Relaxed structures from a DFT study of the gas-phase reaction HfCpCl3 + Si(NH2)4 → Hf(NHSi(NH2)3)CpCl2 + HCl; second reactant: a molecular model of an amino group, surface modeled: silicon nitride

They can include metastable forms and fragments. Learned potentials proposed many of the starting structures.

The reactants' complex (5 C, 3 Cl, 13 H, 1 Hf, 4 N and 1 Si atoms, singlet), relaxed in ωB97X-D3(BJ):
27
pbc="F F F"
Hf -0.699 -0.688 0.145
C -1.504 -2.01 -1.83
H -0.999 -2.952 -2.032
C -2.635 -1.83 -1.001
H -3.153 -2.613 -0.45
C -2.935 -0.449 -0.958
H -3.722 0.02 -0.369
C -1.998 0.228 -1.781
H -1.96 1.306 -1.938
C -1.113 -0.736 -2.318
H -0.264 -0.545 -2.974
Cl -1.459 -2.212 1.866
Cl -1.561 1.385 1.248
Cl 1.355 -1.969 -0.478
N 1.676 2.578 1.648
H 0.772 3.024 1.723
H 2.279 2.828 2.417
Si 1.755 1.01 1.004
N 3.374 0.533 0.86
H 3.59 -0.422 0.612
H 4.073 1.181 0.532
N 0.863 -0.235 1.868
H 1.352 -1.096 2.081
H 0.342 0.076 2.679
N 0.83 1.004 -0.515
H 0.36 1.876 -0.724
H 1.38 0.707 -1.313
